Relaxed structures: Sn3Pb on amorphous SiO2

The learned potential PET-MAD made the oxide and the electrode by melting and quenching. DFT then relaxed the atoms toward forces of 0.1 eV/Å.

A periodic stack of oxide and electrode (O68Pb11Si34Sn33), relaxed in r2SCAN:
146
Lattice="10.5 0 0 0 10.5 0 0 0 26.59" pbc="T T T"
Si 5.212 1.409 0.06
Si 2.063 7.643 0.143
O 6.347 8.022 0.22
O 1.587 6.093 0.265
O 3.794 2.09 0.383
Si 4.877 8.766 0.37
O 8.828 9.169 0.37
O 8.116 3.522 0.583
Si 2.594 2.905 1.088
Si 7.731 8.239 1.085
O 6.287 1.704 1.223
O 1.658 8.601 1.394
O 8.537 6.909 1.622
Si 7.628 2.436 1.758
O 1.587 1.946 1.904
O 4.525 8.91 1.933
O 8.733 1.286 2.131
O 3.223 3.984 2.136
O 7.192 8.972 2.413
Si 1.399 9.192 2.907
O 10.321 9.694 2.907
Si 5.687 9.079 3.005
O 7.226 3.112 3.192
Si 8.831 6.536 3.17
Si 9.398 0.471 3.4
O 2.181 0.032 3.458
Si 1.554 1.558 3.477
O 10.021 5.457 3.637
O 5.657 0.022 3.699
Si 3.349 3.964 3.762
O 1.99 7.986 3.841
O 7.448 6.048 3.866
O 0.029 1.474 4.045
O 5.439 7.865 4.011
O 4.837 3.557 4.215
O 9.466 7.648 4.245
O 2.368 2.735 4.268
O 3.02 5.465 4.319
O 8.23 0.089 4.497
Si 6.351 3.136 4.577
Si 2.543 6.906 4.929
Si 6.655 0.188 4.979
Si 10.159 6.37 5.057
O 6.402 1.727 5.412
Si 7.421 5.753 5.481
O 6.936 4.225 5.625
Si 5.379 7.951 5.615
O 1.123 6.537 5.719
O 3.763 7.571 5.849
O 6.089 9.442 5.956
O 8.96 5.886 6.074
O 6.363 6.783 6.19
Pb 1.745 0.433 7.372
Sn 9.255 9.928 8.474
Sn 1.463 3.13 8.7
Sn 4.396 0.086 8.81
Sn 7.623 2.092 8.796
Pb 6.618 5.313 9.412
Pb 2.084 6.014 9.37
Sn 9.412 7.045 9.662
Sn 4.656 7.835 9.945
Sn 9.512 4.073 10.001
Pb 1.494 9.043 10.059
Sn 4.193 3.932 10.311
Sn 7.32 8.95 10.639
Sn 2.48 1.374 10.789
Sn 9.718 1.044 10.897
Sn 5.851 1.412 11.055
Pb 1.948 5.422 12.542
Pb 6.846 5.167 12.7
Sn 3.6 8.029 12.808
Pb 9.556 6.905 12.971
Sn 9.924 3.541 13.068
Sn 8.473 10.182 13.402
Sn 2.209 1.823 13.724
Sn 4.24 4.004 13.748
Sn 6.489 8.031 13.734
Pb 0.988 9.37 13.687
Sn 4.785 0.097 13.9
Sn 7.002 2.237 13.905
Sn 0.849 5.788 15.729
Sn 10.24 2.652 16.075
Sn 8.107 4.915 16.151
Sn 2.861 7.971 16.397
Sn 9.242 7.961 16.443
Sn 4.135 5.001 16.608
Sn 6.19 7.267 16.675
Sn 3.022 1.744 16.792
Sn 8.036 0.381 16.859
Sn 5.058 10.028 16.966
Pb 6.027 2.731 17.069
Pb 0.851 10.215 17.061
Sn 1.583 4.074 18.052
Sn 0.818 7.134 18.592
Pb 8.828 3.314 18.787
Sn 8.1 6.436 18.891
O 3.136 9.857 20.386
O 3.169 2.21 20.561
O 4.465 4.703 20.567
O 7.662 0.572 20.685
O 4.801 7.464 20.706
O 9.766 9.279 20.846
O 5.638 2.423 21.123
Si 4.321 8.981 21.127
Si 2.769 0.765 21.186
O 5.424 10.192 21.195
O 1.158 0.725 21.328
Si 4.23 3.24 21.273
Si 6.32 1.022 21.506
Si 4.74 6.019 21.52
Si 8.421 9.925 21.552
Si 0.197 10.101 21.953
O 7.362 8.877 22.211
O 6.043 5.569 22.462
O 3.461 6.077 22.537
O 3.768 8.708 22.633
O 9.36 0.226 22.668
O 3.522 0.757 22.657
O 3.691 3.537 22.796
O 6.873 1.259 23.026
O 0.99 9.186 23.011
Si 3.923 9.984 23.612
Si 3.396 4.904 23.665
Si 6.757 8.769 23.738
O 5.508 9.822 24.038
Si 6.108 5.77 24.121
O 6.099 7.379 24.151
O 1.973 4.966 24.442
Si 7.22 1.759 24.523
O 8.222 3.031 24.521
O 8.141 8.905 24.554
Si 1.243 9.428 24.596
O 4.691 5.143 24.658
O 2.754 10.047 24.75
O 7.343 5.281 25.093
O 10.484 10.26 25.206
O 5.796 2.038 25.265
O 1.251 8.042 25.389
O 8.011 0.735 25.5
Si 8.926 9.92 25.532
Si 8.441 4.168 25.667
O 9.985 4.758 25.651
Si 1.124 4.88 25.849
O 3.662 7.856 26.387
O 1.664 3.54 26.541
O 4.994 10.309 26.486

A periodic stack of oxide and electrode (O68Pb11Si34Sn33), relaxed in r2SCAN:
146
Lattice="10.5 0 0 0 10.5 0 0 0 27.4891" pbc="T T T"
O 1.845 6.475 0.042
O 4.058 0.602 0.202
O 3.085 4.168 0.696
O 5.691 9.135 0.953
Si 7.088 8.347 1.093
O 10.443 8.13 1.154
Si 0.929 6.859 1.335
O 8.233 9.428 1.435
Si 4.655 10.276 1.428
O 0.089 5.488 1.58
O 10.456 0.169 2.026
O 2.086 1.916 1.988
Si 2.835 3.379 2.113
Si 9.696 9.241 2.089
O 3.393 9.468 2.05
O 6.935 7.207 2.27
O 5.389 0.879 2.368
O 10.286 2.888 2.474
O 1.849 7.331 2.599
Si 0.643 1.495 2.659
Si 0.27 4.415 2.787
O 4.21 3.132 2.915
O 1.876 4.299 3.048
O 4.375 7.144 2.959
Si 3.135 8.199 3.021
Si 5.859 7.537 3.432
Si 4.952 1.852 3.575
O 9.45 8.674 3.6
O 5.968 9.175 3.738
O 10.043 5.146 3.998
O 0.884 1.045 4.216
O 6.183 2.48 4.435
O 3.02 8.871 4.494
O 4.021 0.973 4.566
O 8.911 2.489 4.691
O 6.12 7.214 5.028
O 7.648 4.752 5.053
Si 7.45 3.115 5.159
Si 9.223 8.558 5.208
Si 9.171 5.356 5.324
Si 6.227 8.855 5.341
Si 3.591 10.128 5.366
O 9.241 6.965 5.644
Si 0.761 0.409 5.705
O 7.771 9.168 5.734
O 10.375 9.537 5.824
O 4.979 9.58 6.122
O 2.28 0.088 6.239
Si 9.423 2.704 6.267
O 9.857 4.3 6.415
O 0.026 1.576 6.623
O 7.812 2.688 6.746
Sn 5.323 5.735 8.371
Pb 4.104 2.777 8.768
Sn 2.289 6.626 8.848
Sn 1.072 3.656 9.35
Sn 10.179 7.867 9.35
Sn 3.566 9.368 9.563
Pb 0.83 0.338 9.716
Pb 8.571 5.139 9.708
Pb 6.897 8.117 9.694
Sn 6.071 0.64 9.867
Sn 8.791 2.033 10.12
Sn 4.36 6.698 11.021
Pb 5.928 3.865 11.103
Sn 0.749 5.843 11.53
Pb 2.776 2.782 11.772
Pb 9.85 9.034 12.378
Sn 2.784 10.239 12.376
Sn 6.481 8.02 12.847
Sn 5.909 0.386 12.862
Sn 8.791 1.567 13.027
Sn 2.55 7.423 13.475
Sn 8.689 6.509 14.148
Sn 6.727 3.536 14.192
Sn 2.559 4.332 14.342
Sn 0.831 0.645 14.443
Sn 10.123 3.887 14.381
Sn 5.094 6.004 14.48
Pb 4.046 1.643 14.853
Sn 0.557 8.172 15.537
Pb 7.924 9.651 15.485
Sn 4.46 8.641 16.276
Sn 7.851 6.81 17.178
Sn 0.658 1.853 17.346
Sn 6.792 3.164 17.298
Sn 2.886 3.797 17.399
Sn 9.506 4.358 17.371
Sn 5.11 5.722 17.559
Sn 4.543 1.331 17.874
Sn 1.258 6.253 17.857
Sn 2.182 9.848 17.854
Sn 8.475 0.813 17.953
Sn 9.925 8.667 18.346
Pb 6.327 9.222 18.656
Pb 3.617 7.673 19.357
O 0.667 3.448 20.321
O 2.943 2.403 21.18
O 5.424 1.186 21.337
O 6.552 5.945 21.273
Si 1.348 2.395 21.417
O 0.805 0.865 21.472
O 9.036 4.554 21.466
O 0.562 8.59 21.543
Si 0.147 4.424 21.564
Si 4.398 2.396 21.85
O 5.095 3.832 21.827
O 0.726 5.923 21.88
Si 8.004 5.681 22.022
O 8.878 7.039 22.126
Si 10.482 7.29 22.35
Si 0.69 10.014 22.363
Si 5.764 5.133 22.5
O 0.828 3.375 22.648
Si 5.376 0.533 22.849
O 4.649 9.59 22.966
O 7.207 4.998 23.315
O 2.017 9.894 23.288
O 9.811 10.018 23.253
O 4.325 1.729 23.356
O 4.637 5.794 23.428
O 6.753 0.603 23.688
O 0.121 7.679 23.951
Si 3.374 9.354 23.975
O 3.272 7.79 24.369
Si 9.672 8.918 24.473
O 8.229 8.22 24.708
O 0.39 1.844 24.765
Si 4.316 6.619 24.792
O 5.712 7.317 25.246
Si 6.849 0.732 25.317
O 3.693 10.19 25.307
O 8.322 1.299 25.722
Si 6.973 8.195 25.737
Si 9.927 0.994 25.825
O 5.56 1.587 25.825
O 10.089 9.853 25.754
O 3.658 5.622 25.906
O 6.604 9.757 25.929
O 2.847 2.073 25.96
Si 1.293 2.511 26.001
Si 4.051 1.017 26.153
O 1.393 4.129 26.206
Si 2.505 5.094 26.95
O 0.268 1.71 27.074
O 7.414 7.612 27.181

A periodic stack of oxide and electrode (O68Pb11Si34Sn33), relaxed in r2SCAN:
146
Lattice="10.5 0 0 0 10.5 0 0 0 27.8795" pbc="T T T"
Si 2.543 5.994 0.231
Si 1.061 10.21 0.351
O 0.217 2.786 0.469
Si 10.35 7.276 0.686
O 0.473 8.755 0.655
O 1.029 6.166 0.801
O 3.407 5.108 1.301
O 5.935 8.951 1.284
Si 3.476 3.47 1.401
O 1.049 0.625 1.685
Si 0.757 2.212 1.906
O 9.262 7.274 1.861
O 4.769 2.816 2.109
O 2.152 2.975 2.207
O 6.585 0.82 2.446
Si 6.357 9.695 2.654
Si 5.797 2.092 3.127
O 10.157 2.403 3.084
O 7.727 8.986 3.234
Si 8.863 7.802 3.327
O 5.018 9.522 3.575
O 6.683 3.308 3.748
O 8.271 6.506 4.089
O 10.266 8.162 4.107
O 2.681 0.551 4.353
O 5.095 1.414 4.426
Si 4.237 0.038 4.584
Si 9.905 2.795 4.651
O 9.963 4.423 4.717
O 4.038 5.092 4.848
O 1.7 6.337 5.095
Si 8.971 5.609 5.243
O 8.426 2.436 5.33
Si 7.09 3.46 5.324
Si 0.561 7.484 5.384
O 0.597 2.033 5.452
Si 2.086 1.394 5.652
Si 3.141 6.104 5.843
O 3.116 2.639 5.89
O 7.702 4.852 5.908
Si 4.119 3.891 6
O 4.181 9.831 6.025
O 5.677 3.376 6.186
O 9.861 6.634 6.15
O 1.302 8.671 6.168
O 3.561 7.531 6.42
Si 2.828 9.112 6.752
O 2.117 0.362 6.904
O 3.358 4.939 7.07
Pb 7.668 1.948 8.642
Sn 9.389 9.692 9.055
Pb 1.479 1.11 9.256
Sn 2.841 8.576 9.35
Pb 6.004 9.492 9.284
Sn 2.584 4.449 9.841
Sn 10.011 3.724 9.873
Sn 7.963 6.944 9.888
Sn 0.497 6.793 10.022
Sn 4.503 2.244 10.111
Sn 4.727 6.476 10.185
Sn 6.854 4.188 10.53
Sn 7.973 0.733 11.405
Sn 0.26 9.434 11.624
Pb 3.557 10.255 11.718
Sn 0.346 2.026 12.319
Sn 6.585 8.557 12.28
Sn 0.267 5.139 12.674
Pb 3.133 3.599 12.988
Sn 4.706 6.346 13.332
Sn 6.844 4.108 13.482
Sn 8.428 6.726 13.846
Pb 1.973 7.189 14.178
Sn 10.185 9.164 14.448
Sn 5.071 1.94 14.615
Sn 9.347 3.038 14.61
Pb 7.718 0.337 14.663
Sn 4.636 9.379 14.679
Pb 1.94 0.754 14.817
Sn 5.678 6.304 16.272
Pb 3.134 4.081 16.382
Sn 8.591 6.872 17.034
Pb 1.113 6.584 17.317
Sn 9.969 3.77 17.421
Sn 5.115 1.598 17.62
Sn 6.568 9.215 17.635
Sn 10.334 9.505 17.605
Sn 8.235 1.133 17.746
Sn 1.463 1.598 17.839
Sn 6.9 4.01 17.835
Pb 3.229 9.505 17.753
Sn 3.866 6.466 18.549
Sn 3.481 3.346 19.289
Sn 6.714 6.602 19.417
O 7.607 2.062 20.88
O 9.991 3.282 21.073
O 10.13 0.599 21.33
Si 9.176 1.923 21.467
O 0.123 8.404 21.549
O 0.692 5.67 21.73
Si 10.396 4.326 22.242
Si 10.388 9.826 22.346
O 6.068 0.583 22.385
Si 7 1.919 22.439
Si 0.705 7.151 22.437
O 2.195 7.582 22.935
O 8.565 1.929 22.994
O 9.082 4.882 23.05
O 9.012 9.708 23.187
O 0.723 3.423 23.323
O 3.952 9.535 23.26
O 1.242 9.98 23.282
O 6.18 2.947 23.414
Si 5.312 10.329 23.629
Si 2.489 8.983 23.729
O 10.247 7.082 23.751
O 6.5 9.342 24.18
Si 9.45 5.801 24.349
Si 8.068 9.742 24.487
O 4.869 1.03 24.642
Si 5.455 2.548 24.834
Si 0.552 3.486 24.943
O 8.007 0.703 25.159
O 4.367 3.656 25.247
O 8.146 6.247 25.182
O 0.026 4.99 25.257
O 2.523 8.709 25.334
O 1.937 3.015 25.587
O 8.718 8.768 25.578
O 9.993 2.526 25.677
O 6.412 2.457 26.137
Si 3.168 3.71 26.335
Si 8.296 7.407 26.318
Si 7.372 1.23 26.553
O 2.696 5.212 26.692
O 4.761 9.014 26.674
Si 3.188 8.785 26.821
O 0.156 0.451 27.114
O 6.949 7.705 27.137
Si 9.993 1.926 27.174
O 9.527 6.941 27.227
O 6.749 10.447 27.269
O 8.444 1.818 27.592
Si 6.096 9.018 27.567
O 2.55 10.028 27.632
O 3.499 2.945 27.728
O 3.053 7.476 27.76

A periodic stack of oxide and electrode (O68Pb11Si34Sn33), relaxed in r2SCAN:
146
Lattice="10.5 0 0 0 10.5 0 0 0 26.8203" pbc="T T T"
Si 7.564 4.168 0.296
O 6.286 5.159 0.266
Si 4.755 5.595 0.572
O 8.929 4.908 0.75
O 2.887 2.234 0.829
O 0.323 2.981 0.77
O 8.847 9.72 1.133
O 0.93 5.501 1.334
O 7.357 2.953 1.354
Si 10.28 4.36 1.444
O 4.625 6.998 1.381
Si 3.604 8.252 1.384
O 4.116 4.47 1.532
Si 3.742 2.974 1.976
O 2.165 7.779 1.95
O 10.001 7.561 2.078
O 5.083 2.1 2.174
Si 0.926 6.815 2.293
O 4.202 9.433 2.304
Si 9.331 8.97 2.483
Si 6.573 2.476 2.69
O 9.991 4.168 3.035
O 2.786 3.098 3.271
O 7.993 8.884 3.385
O 10.482 9.703 3.354
O 7.409 1.297 3.47
O 6.368 3.652 3.805
O 0.936 6.253 3.827
O 7.245 6.368 3.778
O 0.643 1.589 3.942
Si 4.473 9.602 3.873
O 4.9 0.607 4.301
Si 0.089 4.956 4.335
Si 7.062 7.932 4.272
O 5.567 8.507 4.339
Si 1.792 2.625 4.44
Si 0.128 0.204 4.612
O 3.072 9.467 4.677
Si 7.837 1.131 5.06
O 1.082 3.926 5.101
O 9.185 0.339 5.285
O 9.356 5.419 5.278
Si 7.85 5.991 5.28
Si 6.574 3.503 5.416
O 2.651 1.747 5.483
O 7.943 2.649 5.629
Si 2.68 0.128 5.771
O 7.678 7.555 5.773
Si 5.213 0.991 5.871
O 1.091 10.276 5.869
O 6.719 0.386 5.997
O 5.342 2.616 6.027
O 6.829 4.97 6.035
O 4.046 0.211 6.727
Sn 10.22 6.522 8.812
Pb 5.016 8.081 9.108
Sn 3.006 5.683 9.307
Pb 7.042 5.729 9.298
Sn 1.909 8.657 9.262
Sn 8.209 8.807 9.314
Sn 10.277 0.467 9.475
Sn 8.168 2.57 9.458
Sn 5.052 3.412 9.499
Sn 1.149 3.498 9.52
Pb 3.072 0.96 9.791
Sn 6.187 0.393 9.898
Sn 9.393 4.762 11.204
Sn 10.419 8.21 11.461
Sn 2.227 5.033 12.2
Pb 5.232 7.016 12.181
Sn 5.832 3.78 12.277
Sn 9.843 1.222 12.405
Sn 5.155 10.189 12.675
Sn 2.281 0.41 12.82
Sn 7.826 8.754 12.828
Pb 2.36 7.843 13.355
Sn 7.161 1.537 13.551
Sn 7.69 5.612 13.704
Sn 3.384 2.863 13.754
Sn 0.103 3.799 13.763
Sn 0.139 0.264 15.324
Sn 10.372 7.613 15.624
Pb 5.266 7.487 15.696
Sn 7.771 9.183 15.984
Sn 2.372 5.852 16.276
Sn 7.853 1.919 16.428
Sn 6.736 4.71 16.5
Sn 2.685 9.229 16.453
Pb 3.988 3.23 16.74
Pb 10.197 4.035 16.841
Sn 5.204 0.335 16.917
Sn 1.506 1.575 17.553
Sn 8.395 6.714 17.811
Pb 9.742 10 18.348
Pb 4.133 6.981 18.613
Sn 0.954 7.354 18.594
Sn 6.561 8.883 18.9
Pb 3.16 10.068 19.411
O 4.99 4.085 19.934
O 7.561 3.399 20.902
O 2.701 2.383 20.97
O 10.395 3.397 20.981
Si 3.789 3.657 21.018
Si 6.137 4.177 21.161
O 2.48 4.687 21.152
O 9.06 1.202 21.4
Si 1.463 3.405 21.489
O 10.491 9.305 21.497
Si 8.948 2.822 21.574
O 6.475 5.707 21.608
O 8.681 7.139 21.777
O 4.977 3.555 22.194
Si 9.783 0.084 22.306
Si 9.648 8.238 22.447
Si 7.422 6.535 22.631
O 1.318 3.191 23.085
O 8.809 9.525 23.114
O 8.758 3.101 23.154
O 0.272 0.785 23.374
O 6.776 7.813 23.383
O 0.011 7.465 23.573
O 7.931 5.525 23.778
O 2.24 5.42 23.862
Si 1.262 4.219 24.312
Si 8.69 4.214 24.326
O 3.382 7.679 24.352
O 5.109 9.671 24.479
O 10.226 4.602 24.662
Si 6.436 8.686 24.703
Si 0.528 0.337 24.917
O 1.186 9.367 24.908
Si 2.772 6.357 25.047
Si 0.446 7.934 25.073
Si 4.255 8.585 25.358
O 7.879 3.642 25.601
O 7.477 9.492 25.597
O 9.637 0.319 25.727
O 1.484 1.29 25.747
O 1.94 3.743 25.685
O 5.614 7.709 25.731
O 1.413 6.875 25.794
O 9.646 8.152 25.997
O 3.829 5.695 26.059
Si 8.882 9.542 26.353
Si 1.63 2.555 26.719
O 3.457 8.908 26.72

A periodic stack of oxide and electrode (O68Pb11Si34Sn33), relaxed in r2SCAN:
146
Lattice="10.5 0 0 0 10.5 0 0 0 27.495" pbc="T T T"
O 5.396 4.728 0.033
Si 0.427 6.398 0.242
O 1.067 2.118 0.417
Si 0.118 3.452 0.59
O 4.33 8.411 0.739
O 7.142 9.974 0.692
O 0.636 4.938 0.927
O 0.613 10.048 0.924
O 10.495 7.503 1.351
Si 5.295 5.451 1.466
O 6.538 6.566 1.594
O 3.811 6.072 1.676
O 9.518 3.172 1.761
Si 3.689 7.675 2.028
Si 0.713 8.819 1.99
Si 7.168 10.396 2.224
O 5.896 0.935 2.304
O 2.224 8.314 2.293
O 8.641 0.516 2.543
O 5.875 4.653 2.8
O 8.539 5.303 3.017
Si 7.024 5.85 3.008
Si 9.29 3.888 3.202
O 4.567 7.841 3.348
O 6.92 9.189 3.271
O 10.497 9.372 3.355
Si 9.76 0.29 3.71
Si 5.146 1.106 3.708
O 0.444 1.43 3.877
O 3.889 2.103 3.929
O 0.237 4.038 3.95
O 8.388 2.971 4.19
Si 5.907 8.253 4.167
O 6.792 6.836 4.257
O 4.674 10.185 4.33
O 6.307 1.63 4.713
Si 0.644 2.747 4.862
O 8.905 0.485 5.106
Si 3.434 2.101 5.522
Si 8.622 2.058 5.53
O 2.077 2.96 5.549
O 5.597 8.551 5.729
Si 4.542 9.897 6.038
O 3.246 0.601 6.095
O 10.065 2.598 6.085
Si 6.021 1.794 6.303
O 4.694 2.759 6.398
O 7.522 2.284 6.726
O 5.669 0.339 6.893
Pb 7.544 5.867 7.179
Sn 3.306 8.453 7.884
Sn 9.884 10.197 8.305
Sn 4.711 5.933 8.393
Sn 0.608 7.543 8.427
Pb 10.03 4.51 8.891
Sn 7.693 8.219 9.017
Sn 2.533 4.17 9.215
Pb 7.013 1.153 9.93
Sn 6.756 4.293 9.95
Sn 5.037 8.668 10.136
Sn 10.101 1.796 10.393
Sn 0.406 9.152 10.991
Sn 8.54 6.3 11.092
Sn 1.209 6.07 11.322
Sn 2.736 2.357 11.493
Sn 4.322 5.986 11.495
Sn 2.992 9.904 12.158
Pb 5.437 3.047 12.677
Sn 5.926 10.1 12.834
Sn 8.495 1.363 12.948
Sn 0.526 3.353 13.077
Sn 8.98 8.853 13.12
Sn 6.542 7.112 13.493
Sn 8.088 4.329 13.61
Pb 0.38 6.859 14.444
Sn 3.376 7.71 14.354
Pb 0.93 10.408 14.605
Sn 3.837 4.716 14.92
Pb 3.838 1.391 15.57
Sn 1.21 3.576 16.031
Pb 6.831 0.328 16.093
Sn 7.362 7.415 16.31
Sn 7.798 3.272 16.454
Sn 4.482 8.616 16.927
Sn 9.953 1.09 16.994
Sn 9.716 5.452 17.131
Sn 5.726 5.1 17.157
Sn 0.245 8.343 17.152
Pb 2.637 6.462 17.797
Sn 2.181 0.02 17.867
Sn 3.428 3.507 18.114
Pb 8.175 9.293 18.529
Pb 4.93 0.931 18.715
O 8.541 4.602 20.284
O 0.435 5.943 20.649
O 0.481 3.207 20.673
Si 10.087 4.55 20.913
O 1.669 0.779 21.64
O 1.68 8.414 21.676
Si 7.949 4.936 21.82
Si 0.765 2.147 21.906
O 7.846 6.552 21.949
Si 1.116 6.847 21.874
O 8.805 8.978 21.989
O 9.774 1.406 22.08
O 6.614 4.223 22.38
O 2.267 5.8 22.376
O 9.421 4.489 22.453
Si 1.567 9.863 22.503
Si 9.259 10.434 22.648
Si 8.844 7.531 22.784
O 10.384 7.042 22.881
O 1.542 3.181 22.995
O 4.057 3.965 23.213
O 7.85 0.259 23.342
O 0.148 9.926 23.333
Si 2.513 4.5 23.356
Si 5.621 3.687 23.582
O 2.627 10.031 23.71
O 5.962 2.099 23.809
O 8.372 7.387 24.318
Si 7.243 1.294 24.403
O 8.455 2.331 24.745
O 2.284 5.241 24.819
O 5.947 4.436 24.962
O 1.745 8.007 24.987
Si 2.192 9.583 25.219
Si 2.458 6.664 25.619
O 6.968 0.443 25.749
O 4.025 7.033 25.849
O 1.142 0.107 25.947
Si 8.533 7.112 25.908
O 3.517 9.617 26.126
O 5.965 8.643 26.201
Si 8.775 2.553 26.315
Si 6.589 4.623 26.433
O 7.442 5.997 26.359
O 9.924 6.497 26.469
O 8.466 8.637 26.477
O 9.951 3.612 26.603
Si 4.456 8.401 26.632
Si 7.175 9.599 26.651
O 9.384 1.141 26.943
O 7.427 3.285 26.879
O 1.895 6.649 27.129
Si 0.446 0.707 27.306

A periodic stack of oxide and electrode (O68Pb11Si34Sn33), relaxed in r2SCAN:
146
Lattice="10.5 0 0 0 10.5 0 0 0 25.5238" pbc="T T T"
Si 6.04 9.732 0.043
Si 5.905 4.508 0.363
Si 3.155 5.629 0.498
O 8.294 2.256 0.551
O 2.306 4.285 0.886
O 4.67 5.337 0.932
O 4.709 9.487 0.943
Si 10.171 6.799 0.989
O 8.552 6.946 1.045
O 7.3 9.645 1.04
Si 3.365 10.433 0.965
O 10.46 5.21 1.096
O 0.233 2.525 1.342
O 2.71 6.94 1.303
O 2.082 9.518 1.31
O 7.086 4.646 1.472
Si 0.889 4.004 1.617
Si 9.249 2.015 1.835
O 3.473 1.092 2.106
Si 7.722 6.001 2.067
Si 1.983 8.123 2.103
O 0.419 7.659 2.167
O 9.122 0.453 2.363
Si 7.629 10.254 2.496
O 6.529 6.85 2.743
O 6.679 1.031 2.75
O 8.763 2.989 3.031
O 0.983 4.035 3.237
O 8.856 5.706 3.173
O 4.973 2.887 3.484
O 2.767 8.435 3.511
Si 3.778 1.716 3.585
O 7.286 9.168 3.68
O 2.765 5.927 3.914
Si 6.076 1.775 4.051
Si 6.633 7.713 4.104
O 2.394 2.108 4.328
O 4.806 0.794 4.529
Si 3.46 7.332 4.492
Si 8.755 3 4.65
Si 1.19 3.166 4.595
O 5.066 7.637 4.668
Si 8.988 5.941 4.753
O 7.343 2.201 5.007
O 10.272 2.448 5.024
O 0.049 6.359 5.066
O 7.774 7.014 5.093
Si 1.632 5.885 5.158
O 8.648 4.464 5.356
O 1.595 4.335 5.671
O 2.539 7.107 5.888
Pb 7.669 9.228 7.624
Sn 4.404 2.505 7.759
Sn 4.588 9.944 7.967
Sn 1.745 1.129 8.321
Sn 0.245 8.876 8.367
Sn 2.906 7.647 8.674
Sn 0.03 3.685 8.8
Sn 2.898 4.655 8.992
Pb 6.061 6.881 8.983
Pb 7.327 3.417 9.183
Sn 9.145 6.412 9.247
Pb 9.303 0.585 10.196
Sn 6.476 9.782 10.402
Sn 4.817 1.716 10.649
Sn 2.528 10.147 10.869
Sn 1.519 2.576 11.361
Sn 5.446 4.803 11.361
Sn 0.296 8.083 11.392
Sn 9.271 3.859 11.755
Pb 2.129 5.562 11.893
Pb 4.611 7.816 11.962
Sn 7.924 6.367 12.317
Sn 8.135 9.314 12.928
Sn 7.913 1.783 13.307
Pb 0.666 0.162 13.438
Sn 5.142 2.9 13.549
Sn 4.306 10.491 13.88
Pb 1.039 3.293 14.636
Sn 3.346 5.495 14.883
Pb 10.097 6.481 14.873
Sn 5.753 7.213 14.956
Sn 2.261 8.293 15.094
Sn 7.505 4.689 15.295
Sn 8.988 9.203 16.131
Sn 2.619 1.103 16.198
Sn 9.001 1.794 16.159
Sn 5.933 9.855 16.366
Pb 5.684 2.463 16.655
Sn 2.608 3.945 17.335
Sn 10.005 4.33 17.289
Sn 8.342 6.699 17.578
Sn 1.167 9.507 17.604
Pb 5.425 5.486 17.655
Sn 3.856 8.231 17.67
O 6.846 9.54 19.813
O 8.728 0.922 20.068
O 1.105 1.243 20.236
O 5.977 6.689 20.32
O 6.287 1.718 20.516
O 3.731 1.95 20.491
Si 7.272 0.43 20.641
Si 6.382 8.222 20.707
O 0.713 5.104 20.763
Si 10.085 1.295 20.871
O 5.168 4.164 20.972
Si 5.067 2.544 21.206
Si 2.374 1.527 21.256
O 9.91 2.814 21.486
Si 5.809 5.557 21.539
Si 0.636 3.826 21.841
O 5.343 8.926 21.796
O 7.547 8.045 21.88
O 10.176 0.139 21.979
Si 0.956 6.141 22.036
O 2.46 6.692 21.997
O 1.919 2.866 22.068
O 7.254 5.105 22.145
O 7.279 0.071 22.259
O 2.709 0.311 22.279
O 0.015 7.403 22.395
O 4.904 6.336 22.646
O 4.911 2.264 22.817
Si 6.685 9.127 22.779
O 0.665 4.894 23.096
Si 3.504 6.959 23.203
O 7.287 2.33 23.646
O 3.337 8.54 23.644
Si 10.122 10.434 23.556
Si 7.836 5.197 23.661
Si 2.61 10.008 23.687
Si 9.71 7.646 23.788
O 8.515 6.612 23.873
O 9.135 9.179 23.886
O 1.043 9.874 24.044
O 9.741 1.378 24.177
Si 5.788 2.078 24.165
O 8.917 4.063 24.157
O 6.354 8.75 24.308
Si 8.627 2.505 24.508
O 3.098 6.014 24.456
O 6.514 5.19 24.572
O 5.816 0.624 24.815
O 3.173 0.412 24.939
O 0.163 7.366 25.078
O 5.398 3.048 25.408
